Relaxed structures from a DFT study of As on Si's site next to F on C's site in SiC (P63mc)

They can include metastable forms and reference structures, such as a clean host or a free molecule. Learned potentials proposed many of the starting structures, and made any amorphous part.

A periodic cell (AsC199FSi199, charge +2), relaxed in HSE06:
400
Lattice="15.3642 0 0 -7.6821 13.3058 0 0 0 20.1129" pbc="T T T"
C -0.005 0.009 1.878
C 3.078 0.009 1.878
C 6.146 0.002 1.883
C 9.219 0.001 1.885
C 12.291 0.002 1.883
C -1.538 2.664 1.883
C 1.536 2.666 1.883
C 4.611 2.664 1.883
C 7.682 2.661 1.884
C 10.755 2.661 1.884
C -3.073 5.321 1.882
C 0 5.326 1.883
C 3.073 5.326 1.883
C 6.146 5.321 1.882
C 9.219 5.32 1.884
C -1.536 7.985 1.884
C 1.536 7.986 1.885
C 4.609 7.985 1.884
C 7.68 7.975 1.88
C 10.757 7.975 1.88
C -6.146 10.647 1.907
C -3.067 10.648 1.881
C 0 10.646 1.886
C 3.073 10.646 1.886
C 6.14 10.648 1.881
Si -0.001 1.787 2.506
Si 3.074 1.787 2.506
Si 6.147 1.777 2.51
Si 9.219 1.774 2.511
Si 12.291 1.777 2.51
Si -1.535 4.438 2.508
Si 1.536 4.442 2.509
Si 4.608 4.438 2.508
Si 7.681 4.433 2.51
Si 10.756 4.433 2.51
Si -3.064 7.089 2.506
Si 0.002 7.098 2.511
Si 3.071 7.098 2.511
Si 6.137 7.089 2.506
Si 9.219 7.087 2.505
Si -4.583 9.74 2.468
Si 7.656 9.74 2.468
Si -1.53 9.757 2.51
Si 1.536 9.758 2.511
Si 4.603 9.757 2.51
Si -3.068 12.425 2.503
Si 0.002 12.421 2.51
Si 3.071 12.421 2.51
Si 6.141 12.425 2.503
Si -6.146 12.456 2.471
C 0.002 1.782 4.402
C 3.071 1.782 4.402
C 6.144 1.776 4.405
C 9.219 1.773 4.406
C 12.293 1.776 4.405
C -1.533 4.438 4.401
C 1.536 4.443 4.403
C 4.606 4.438 4.401
C 7.681 4.433 4.405
C 10.757 4.433 4.405
C -3.067 7.091 4.4
C 0 7.102 4.405
C 3.073 7.102 4.405
C 6.14 7.091 4.4
C 9.219 7.089 4.404
C -4.593 9.74 4.403
C 7.666 9.74 4.403
C -1.542 9.761 4.408
C 1.536 9.761 4.406
C 4.615 9.76 4.408
C -6.146 12.44 4.397
C -3.073 12.423 4.402
C -0.001 12.42 4.405
C 3.074 12.42 4.405
C 6.146 12.423 4.402
Si 9.219 10.636 4.615
Si 3.094 0.023 5.019
Si 6.153 0.007 5.024
Si 9.219 0.001 5.025
Si 12.284 0.007 5.024
Si 15.343 0.023 5.019
Si -1.539 2.67 5.023
Si 1.536 2.675 5.023
Si 4.612 2.67 5.023
Si 7.683 2.659 5.027
Si 10.754 2.659 5.027
Si 0 5.328 5.025
Si 3.073 5.328 5.025
Si 6.143 5.313 5.026
Si 9.219 5.307 5.028
Si 12.294 5.313 5.026
Si 7.675 7.947 5.015
Si 10.763 7.947 5.015
Si -1.534 7.983 5.026
Si 1.536 7.987 5.026
Si 4.607 7.983 5.026
Si 0.001 10.648 5.023
Si 3.071 10.648 5.023
Si -3.064 10.659 5.016
Si 6.137 10.659 5.016
C 6.145 0.003 6.913
C 12.292 0.003 6.913
C -0.028 0.067 6.911
C 3.1 0.067 6.911
C -1.54 2.683 6.91
C 1.536 2.684 6.911
C 4.613 2.683 6.91
C 7.681 2.655 6.914
C 10.757 2.655 6.914
C -3.064 5.307 6.912
C 0 5.333 6.912
C 3.073 5.333 6.912
C 6.137 5.307 6.912
C 9.219 5.304 6.915
C -4.563 7.904 6.901
C 7.636 7.904 6.901
C -1.54 7.988 6.912
C 1.536 7.989 6.913
C 4.613 7.988 6.913
C -3.118 10.645 6.907
C -0.007 10.643 6.911
C 3.08 10.643 6.911
C 6.191 10.645 6.907
C 1.536 13.302 6.912
F -6.145 11.381 6.974
Si 4.64 0.935 7.548
Si 7.688 0.886 7.546
Si 10.749 0.886 7.546
Si 13.797 0.935 7.548
Si 6.148 3.547 7.546
Si 9.219 3.533 7.546
Si 12.289 3.547 7.546
Si -0.003 3.566 7.545
Si 3.076 3.566 7.545
Si -1.538 6.208 7.545
Si 1.536 6.216 7.544
Si 4.611 6.208 7.545
Si 0.001 8.869 7.546
Si 3.072 8.869 7.546
As 9.219 8.851 7.505
Si -1.527 11.541 7.549
Si 1.536 11.534 7.546
Si 4.6 11.541 7.549
Si 1.536 0.935 7.553
Si 7.673 6.158 7.553
Si 10.764 6.158 7.553
Si -3.07 8.855 7.553
Si 6.143 8.855 7.553
Si -4.458 11.69 7.615
Si 7.53 11.69 7.615
C 1.536 0.896 9.438
C 4.611 0.892 9.437
C 7.682 0.883 9.435
C 10.755 0.883 9.435
C 13.826 0.892 9.437
C 6.146 3.545 9.436
C 9.219 3.541 9.436
C 12.291 3.545 9.436
C -0.001 3.552 9.435
C 3.074 3.552 9.435
C -1.538 6.209 9.435
C 1.536 6.212 9.434
C 4.611 6.209 9.435
C 7.681 6.195 9.438
C 10.756 6.195 9.438
C -3.08 8.867 9.436
C -0.002 8.87 9.434
C 3.075 8.87 9.434
C 6.153 8.867 9.436
C -4.611 11.538 9.433
C -1.54 11.53 9.434
C 1.536 11.53 9.434
C 4.613 11.53 9.434
C 7.684 11.538 9.433
C 9.219 8.837 9.48
Si 0 0.025 10.075
Si 3.073 0.025 10.075
Si 6.148 0.002 10.063
Si 12.289 0.002 10.063
Si -1.537 2.668 10.064
Si 1.536 2.676 10.063
Si 4.61 2.668 10.064
Si 7.682 2.657 10.061
Si 10.755 2.657 10.061
Si -3.069 5.315 10.064
Si 0.001 5.326 10.06
Si 3.072 5.326 10.06
Si 6.142 5.315 10.064
Si 9.219 5.31 10.065
Si -1.533 7.979 10.061
Si 1.536 7.983 10.06
Si 4.606 7.979 10.061
Si 7.67 7.956 10.075
Si 10.767 7.956 10.075
Si -3.062 10.634 10.069
Si 0.003 10.642 10.06
Si 3.07 10.642 10.06
Si 6.135 10.634 10.07
Si 9.219 10.635 10.062
Si 1.536 13.304 10.061
C 0 0.001 11.946
C 3.073 0.001 11.946
C 6.145 -0.001 11.943
C 9.219 -0.001 11.943
C 12.292 -0.001 11.943
C -1.536 2.662 11.945
C 1.536 2.664 11.944
C 4.609 2.662 11.945
C 7.682 2.659 11.944
C 10.755 2.659 11.944
C -3.072 5.32 11.946
C 0 5.324 11.943
C 3.073 5.324 11.943
C 6.145 5.32 11.946
C 9.219 5.318 11.946
C -1.537 7.984 11.943
C 1.536 7.985 11.942
C 4.61 7.984 11.943
C -6.146 10.644 11.935
C -3.075 10.645 11.943
C -0.001 10.645 11.942
C 3.074 10.645 11.942
C 6.148 10.645 11.943
C -4.607 7.978 11.95
C 7.68 7.978 11.95
Si 0 1.78 12.578
Si 3.073 1.78 12.578
Si 6.146 1.775 12.575
Si 9.219 1.773 12.575
Si 12.291 1.775 12.575
Si -1.535 4.436 12.576
Si 1.536 4.439 12.575
Si 4.608 4.436 12.576
Si 7.681 4.432 12.576
Si 10.756 4.432 12.576
Si -3.069 7.092 12.58
Si 0.001 7.097 12.574
Si 3.072 7.097 12.574
Si 6.142 7.092 12.58
Si 9.219 7.089 12.579
Si -4.608 9.753 12.575
Si -1.534 9.756 12.575
Si 1.536 9.757 12.573
Si 4.607 9.756 12.575
Si 7.681 9.753 12.575
Si -6.146 12.42 12.576
Si -3.07 12.42 12.576
Si 0.001 12.419 12.574
Si 3.072 12.419 12.574
Si 6.143 12.42 12.576
C 0.001 1.774 14.465
C 3.072 1.774 14.465
C 6.145 1.774 14.464
C 9.219 1.773 14.464
C 12.292 1.774 14.464
C -1.536 4.435 14.465
C 1.536 4.436 14.464
C 4.608 4.435 14.465
C 7.682 4.434 14.465
C 10.756 4.434 14.465
C -3.072 7.096 14.467
C 0 7.097 14.463
C 3.073 7.097 14.463
C 6.145 7.096 14.467
C 9.219 7.095 14.466
C -4.61 9.757 14.462
C -1.537 9.758 14.463
C 1.536 9.758 14.463
C 4.61 9.758 14.463
C 7.683 9.757 14.462
C -6.146 12.418 14.463
C -3.073 12.419 14.463
C 0 12.419 14.463
C 3.073 12.419 14.463
C 6.146 12.419 14.463
Si 0 0.001 15.085
Si 3.073 0.001 15.085
Si 6.147 0 15.085
Si 9.219 0 15.085
Si 12.29 0 15.085
Si -1.537 2.662 15.086
Si 1.536 2.663 15.086
Si 4.61 2.662 15.086
Si 7.682 2.66 15.085
Si 10.755 2.66 15.085
Si -3.072 5.321 15.086
Si 0 5.323 15.086
Si 3.073 5.323 15.086
Si 6.145 5.321 15.086
Si 9.219 5.32 15.086
Si -4.609 7.982 15.086
Si -1.535 7.983 15.086
Si 1.536 7.984 15.085
Si 4.608 7.983 15.086
Si 7.682 7.982 15.086
Si -6.146 10.644 15.085
Si -3.073 10.645 15.085
Si 0.001 10.645 15.085
Si 3.072 10.645 15.085
Si 6.145 10.645 15.085
C 0 0 16.971
C 3.073 0 16.971
C 6.146 0 16.97
C 9.219 0 16.97
C 12.291 0 16.97
C -1.536 2.662 16.97
C 1.536 2.663 16.97
C 4.609 2.662 16.97
C 7.682 2.661 16.971
C 10.755 2.661 16.971
C -3.073 5.322 16.971
C 0 5.324 16.971
C 3.073 5.324 16.971
C 6.145 5.322 16.971
C 9.219 5.321 16.971
C -4.609 7.984 16.972
C -1.536 7.984 16.971
C 1.536 7.984 16.97
C 4.609 7.984 16.971
C 7.682 7.984 16.972
C -6.146 10.645 16.972
C -3.073 10.645 16.971
C 0 10.645 16.97
C 3.073 10.645 16.97
C 6.146 10.645 16.971
Si 1.536 0.89 17.595
Si 4.611 0.889 17.595
Si 7.683 0.887 17.597
Si 10.754 0.887 17.597
Si 13.826 0.889 17.595
Si 0 3.55 17.597
Si 3.073 3.55 17.597
Si 6.146 3.548 17.597
Si 9.219 3.547 17.597
Si 12.291 3.548 17.597
Si -1.536 6.21 17.597
Si 1.536 6.211 17.598
Si 4.609 6.21 17.597
Si 7.682 6.208 17.596
Si 10.755 6.208 17.596
Si -3.072 8.87 17.596
Si 0.001 8.871 17.597
Si 3.072 8.871 17.597
Si 6.145 8.87 17.596
Si 9.219 8.87 17.596
Si -4.609 11.532 17.595
Si -1.535 11.533 17.595
Si 1.536 11.532 17.597
Si 4.608 11.533 17.595
Si 7.682 11.532 17.595
C 1.536 0.89 19.489
C 4.611 0.889 19.488
C 7.683 0.887 19.49
C 10.754 0.887 19.49
C 13.826 0.889 19.488
C 6.146 3.548 19.49
C 9.219 3.547 19.49
C 12.291 3.548 19.49
C 0 3.55 19.49
C 3.073 3.55 19.49
C -1.537 6.21 19.49
C 1.536 6.211 19.49
C 4.61 6.21 19.49
C 7.683 6.208 19.489
C 10.755 6.208 19.489
C -3.073 8.871 19.49
C 0 8.872 19.49
C 3.073 8.872 19.49
C 6.145 8.871 19.49
C 9.219 8.871 19.494
C -4.609 11.533 19.494
C -1.535 11.533 19.489
C 1.536 11.532 19.491
C 4.608 11.533 19.489
C 7.682 11.533 19.494
Si -0.003 0.007 20.098
Si 3.076 0.007 20.098
Si 6.148 0.002 20.106
Si 9.219 0.001 20.109
Si 12.29 0.002 20.106
Si -1.537 2.664 20.107
Si 1.536 2.666 20.106
Si 4.61 2.664 20.107
Si 7.682 2.661 20.109
Si 10.755 2.661 20.108
Si -3.072 5.321 20.106
Si 0.001 5.325 20.108
Si 3.072 5.325 20.108
Si 6.145 5.321 20.106
Si 9.219 5.32 20.107
Si -4.607 7.979 20.099
Si -1.534 7.984 20.107
Si 1.536 7.984 20.109
Si 4.607 7.984 20.107
Si 7.68 7.979 20.099
Si -6.146 10.646 20.1
Si -3.068 10.646 20.099
Si 0.001 10.645 20.108
Si 3.072 10.645 20.108
Si 6.141 10.646 20.099

A periodic cell (AsC199FSi199, charge +2), relaxed in HSE06:
400
Lattice="15.3642 0 0 -7.6821 13.3058 0 0 0 20.1129" pbc="T T T"
C -0.009 0.015 1.864
C 3.086 0.018 1.863
C 6.151 0.006 1.881
C 9.221 0.003 1.885
C 12.292 0.004 1.884
C -1.538 2.667 1.884
C 1.536 2.668 1.88
C 4.615 2.67 1.88
C 7.685 2.666 1.885
C 10.755 2.664 1.886
C -3.073 5.326 1.886
C -0.001 5.326 1.885
C 3.073 5.327 1.884
C 6.149 5.328 1.886
C 9.22 5.327 1.888
C -4.608 7.983 1.882
C -1.536 7.986 1.885
C 1.536 7.986 1.885
C 4.61 7.987 1.887
C 7.684 7.99 1.893
C 0.004 10.648 1.883
C 3.076 10.647 1.886
C 6.149 10.648 1.89
C -6.139 10.657 1.891
C -3.063 10.652 1.877
Si -6.142 12.465 2.449
Si -0.001 1.786 2.502
Si 3.079 1.792 2.498
Si 6.149 1.781 2.508
Si 9.22 1.777 2.511
Si 12.291 1.779 2.509
Si -1.537 4.44 2.51
Si 1.536 4.442 2.509
Si 4.611 4.443 2.508
Si 7.683 4.438 2.512
Si 10.756 4.437 2.513
Si -3.069 7.097 2.51
Si 0.001 7.099 2.511
Si 3.071 7.099 2.511
Si 6.143 7.098 2.511
Si 9.22 7.096 2.51
Si -4.587 9.753 2.474
Si -1.527 9.759 2.504
Si 1.539 9.759 2.509
Si 4.608 9.758 2.51
Si 7.681 9.761 2.494
Si -3.066 12.429 2.496
Si 0.004 12.423 2.508
Si 3.073 12.422 2.509
Si 6.144 12.427 2.5
C -6.136 12.479 4.334
C 0 1.78 4.403
C 3.08 1.797 4.393
C 6.148 1.781 4.403
C 9.22 1.776 4.406
C 12.292 1.776 4.406
C -1.538 4.439 4.405
C 1.534 4.441 4.404
C 4.611 4.447 4.402
C 7.682 4.439 4.407
C 10.754 4.437 4.408
C -3.076 7.101 4.409
C -0.003 7.099 4.406
C 3.072 7.1 4.406
C 6.147 7.104 4.408
C 9.218 7.1 4.411
C -4.587 9.76 4.39
C -1.53 9.759 4.401
C 1.541 9.758 4.404
C 4.619 9.759 4.409
C 7.706 9.775 4.439
C -3.067 12.429 4.396
C 0.003 12.421 4.404
C 3.076 12.419 4.405
C 6.148 12.423 4.401
Si -6.102 10.703 4.734
Si -0.006 0.011 4.997
Si 3.097 0.039 4.996
Si 6.157 0.01 5.021
Si 9.221 0.003 5.024
Si 12.287 0.005 5.021
Si -1.539 2.667 5.02
Si 1.537 2.671 5.02
Si 4.618 2.677 5.02
Si 7.685 2.664 5.026
Si 10.754 2.662 5.026
Si -0.002 5.326 5.025
Si 3.071 5.326 5.025
Si 6.146 5.322 5.028
Si 9.218 5.316 5.03
Si 12.29 5.321 5.027
Si -1.536 7.984 5.025
Si 1.534 7.984 5.025
Si 4.605 7.982 5.027
Si 7.683 7.97 5.026
Si 10.752 7.976 5.019
Si 0.008 10.648 5.02
Si 3.073 10.646 5.021
Si -3.046 10.659 5.002
Si 6.141 10.658 5.014
F -5.811 11.185 6.497
C 6.153 0.004 6.911
C 3.11 0.064 6.899
C -1.532 2.659 6.909
C 1.534 2.66 6.91
C 4.615 2.681 6.908
C 7.684 2.659 6.914
C 10.757 2.656 6.914
C -0.005 5.322 6.913
C 3.065 5.321 6.912
C 6.134 5.308 6.914
C 9.215 5.313 6.919
C 12.291 5.315 6.914
C 7.619 7.911 6.918
C -1.546 7.984 6.913
C 1.527 7.981 6.913
C 4.593 7.974 6.915
C 10.762 7.958 6.915
C -3.061 10.644 6.899
C 0.004 10.64 6.909
C 3.067 10.635 6.911
C 6.136 10.62 6.91
C -7.665 13.287 6.904
C 1.54 13.302 6.913
C 4.612 13.299 6.913
Si 4.644 0.932 7.544
Si 7.692 0.888 7.544
Si 10.751 0.886 7.546
Si 13.81 0.902 7.548
Si 6.148 3.546 7.546
Si 9.22 3.538 7.547
Si 12.289 3.542 7.546
Si 0 3.552 7.544
Si 3.072 3.552 7.544
Si -1.54 6.205 7.546
Si 1.53 6.207 7.544
Si 4.6 6.196 7.547
Si -0.004 8.866 7.545
Si 3.059 8.861 7.548
Si -1.506 11.54 7.544
Si 1.535 11.531 7.545
Si 1.549 0.903 7.552
Si 7.666 6.159 7.56
Si 10.751 6.181 7.556
Si 6.111 8.837 7.562
Si -3.071 8.864 7.554
As 9.152 8.882 7.589
Si 4.571 11.533 7.554
Si -4.416 11.672 7.555
Si 7.442 11.634 7.652
C 1.533 0.885 9.435
C 4.609 0.884 9.433
C 7.682 0.881 9.434
C 10.755 0.88 9.435
C 13.828 0.88 9.435
C -0.003 3.545 9.434
C 3.07 3.544 9.434
C 6.143 3.539 9.437
C 9.218 3.539 9.437
C 12.291 3.54 9.436
C -1.541 6.205 9.435
C 1.532 6.205 9.435
C 4.604 6.201 9.437
C 7.674 6.189 9.445
C 10.752 6.194 9.441
C -3.085 8.862 9.437
C -0.007 8.867 9.435
C 3.067 8.865 9.437
C 6.141 8.856 9.445
C -4.63 11.522 9.389
C -1.542 11.528 9.431
C 1.532 11.527 9.434
C 4.604 11.523 9.438
C 9.204 8.818 9.527
C 7.669 11.522 9.451
Si 0 0.02 10.079
Si 3.069 0.011 10.059
Si -1.538 2.662 10.062
Si 1.534 2.668 10.062
Si 4.607 2.66 10.063
Si 7.68 2.655 10.062
Si 10.754 2.655 10.062
Si -0.003 5.32 10.06
Si 3.066 5.318 10.061
Si 6.135 5.307 10.068
Si 9.215 5.307 10.069
Si 12.293 5.311 10.064
Si 7.653 7.942 10.099
Si 10.767 7.948 10.09
Si -1.537 7.975 10.062
Si 1.529 7.977 10.061
Si 4.594 7.969 10.068
Si -3.069 10.63 10.056
Si -0.002 10.638 10.061
Si 3.061 10.636 10.065
Si 6.116 10.618 10.084
Si 9.215 10.625 10.069
Si -1.535 13.304 10.061
Si 1.535 13.301 10.061
Si 4.603 13.302 10.066
C 1.533 2.657 11.942
C 4.606 2.656 11.944
C 7.68 2.656 11.944
C 10.753 2.656 11.944
C 13.826 2.656 11.943
C -0.004 5.318 11.943
C 3.069 5.318 11.944
C 6.14 5.315 11.949
C 9.216 5.315 11.949
C 12.289 5.316 11.946
C -1.541 7.979 11.943
C 1.532 7.98 11.944
C 4.603 7.977 11.948
C -3.082 10.643 11.934
C -0.004 10.641 11.942
C 3.069 10.64 11.945
C 9.216 10.642 11.938
C -4.612 13.297 11.935
C -1.539 13.302 11.941
C 1.535 13.302 11.943
C 4.608 13.301 11.944
C 7.68 13.301 11.947
C 7.67 7.971 11.966
C 10.756 7.973 11.96
C 6.142 10.638 11.952
Si -0.003 1.775 12.578
Si 3.071 1.772 12.573
Si 6.144 1.771 12.575
Si 9.216 1.77 12.575
Si 12.288 1.771 12.576
Si -1.538 4.431 12.576
Si 1.533 4.433 12.575
Si 4.604 4.43 12.578
Si 7.678 4.429 12.579
Si 10.753 4.429 12.578
Si -3.07 7.087 12.584
Si -0.003 7.092 12.575
Si 3.065 7.091 12.577
Si 6.133 7.085 12.589
Si 9.215 7.085 12.586
Si 4.6 9.749 12.582
Si 7.677 9.748 12.582
Si -4.609 9.75 12.578
Si -1.539 9.753 12.572
Si 1.531 9.753 12.576
Si -6.146 12.416 12.578
Si -3.072 12.416 12.572
Si -0.001 12.416 12.574
Si 3.068 12.415 12.576
Si 6.14 12.416 12.58
C -0.002 1.772 14.464
C 3.071 1.77 14.46
C 6.144 1.772 14.463
C 9.217 1.772 14.464
C 12.29 1.771 14.464
C -1.538 4.433 14.464
C 1.534 4.433 14.463
C 4.606 4.433 14.466
C 7.679 4.433 14.467
C 10.753 4.432 14.466
C -3.073 7.093 14.469
C -0.003 7.095 14.464
C 3.069 7.094 14.466
C 6.14 7.092 14.473
C 9.216 7.093 14.471
C -4.612 9.756 14.463
C -1.54 9.756 14.46
C 1.534 9.755 14.464
C 4.607 9.754 14.467
C 7.681 9.755 14.466
C -6.147 12.416 14.463
C -3.075 12.416 14.46
C -0.001 12.417 14.462
C 3.071 12.416 14.464
C 6.144 12.416 14.465
Si 1.535 2.66 15.084
Si 4.608 2.659 15.084
Si 7.681 2.659 15.087
Si 10.753 2.659 15.087
Si 13.825 2.66 15.086
Si -0.002 5.321 15.086
Si 3.07 5.32 15.087
Si 6.143 5.318 15.091
Si 9.216 5.318 15.09
Si 12.29 5.318 15.089
Si -1.537 7.982 15.087
Si 1.534 7.982 15.087
Si 4.604 7.98 15.091
Si 7.679 7.979 15.09
Si 10.754 7.98 15.088
Si -3.074 10.643 15.085
Si -0.002 10.643 15.084
Si 3.07 10.643 15.088
Si 6.143 10.642 15.088
Si 9.217 10.643 15.087
Si -4.609 13.304 15.084
Si -1.537 13.304 15.083
Si 1.535 13.304 15.086
Si 4.606 13.304 15.086
Si 7.68 13.304 15.086
C -0.001 0 16.969
C 3.073 0 16.968
C 6.146 0 16.967
C 9.218 -0.001 16.97
C 12.29 -0.001 16.97
C -1.538 2.662 16.969
C 1.536 2.662 16.968
C 4.609 2.662 16.968
C 7.682 2.661 16.971
C 10.754 2.661 16.972
C -3.074 5.322 16.972
C -0.001 5.323 16.971
C 3.072 5.323 16.972
C 6.145 5.322 16.974
C 9.217 5.322 16.974
C -4.61 7.984 16.973
C -1.537 7.984 16.971
C 1.535 7.984 16.972
C 4.607 7.984 16.975
C 7.681 7.984 16.974
C -6.146 10.645 16.971
C -3.073 10.645 16.969
C -0.001 10.644 16.969
C 3.072 10.644 16.972
C 6.145 10.644 16.972
Si 1.536 0.89 17.592
Si 4.612 0.889 17.592
Si 7.683 0.888 17.597
Si 10.754 0.887 17.598
Si 13.825 0.889 17.594
Si -0.001 3.549 17.596
Si 3.073 3.549 17.597
Si 6.146 3.548 17.598
Si 9.218 3.548 17.6
Si 12.29 3.548 17.599
Si -1.537 6.21 17.598
Si 1.535 6.21 17.599
Si 4.608 6.209 17.6
Si 7.681 6.209 17.601
Si 10.754 6.208 17.598
Si -3.072 8.871 17.597
Si 0 8.871 17.598
Si 3.071 8.871 17.6
Si 6.144 8.87 17.6
Si 9.218 8.871 17.598
Si -4.609 11.533 17.594
Si -1.535 11.533 17.595
Si 1.536 11.532 17.598
Si 4.608 11.532 17.598
Si 7.681 11.532 17.596
C 1.537 0.892 19.484
C 4.615 0.893 19.482
C 7.685 0.89 19.489
C 10.755 0.889 19.491
C 13.824 0.892 19.484
C -0.001 3.551 19.489
C 3.074 3.551 19.489
C 6.148 3.552 19.49
C 9.219 3.551 19.492
C 12.29 3.551 19.491
C -1.537 6.211 19.491
C 1.536 6.211 19.491
C 4.61 6.212 19.493
C 7.683 6.213 19.495
C 10.755 6.211 19.491
C -3.072 8.873 19.49
C 0 8.873 19.491
C 3.073 8.872 19.493
C 6.146 8.873 19.494
C 9.219 8.874 19.493
C -4.607 11.536 19.488
C -1.533 11.535 19.487
C 1.538 11.534 19.491
C 4.61 11.533 19.493
C 7.682 11.535 19.49
Si -0.005 0.01 20.092
Si 3.08 0.01 20.091
Si 6.15 0.005 20.104
Si 9.22 0.002 20.109
Si 12.29 0.004 20.106
Si -1.538 2.666 20.107
Si 1.536 2.667 20.104
Si 4.612 2.667 20.105
Si 7.684 2.664 20.109
Si 10.755 2.663 20.11
Si -3.072 5.324 20.109
Si 0 5.325 20.109
Si 3.072 5.325 20.109
Si 6.146 5.325 20.11
Si 9.219 5.324 20.11
Si -4.607 7.983 20.103
Si -1.535 7.985 20.108
Si 1.536 7.985 20.11
Si 4.608 7.985 20.11
Si 7.682 7.986 20.108
Si -6.144 10.649 20.099
Si -3.067 10.648 20.099
Si 0.003 10.647 20.107
Si 3.073 10.646 20.109
Si 6.146 10.646 20.106
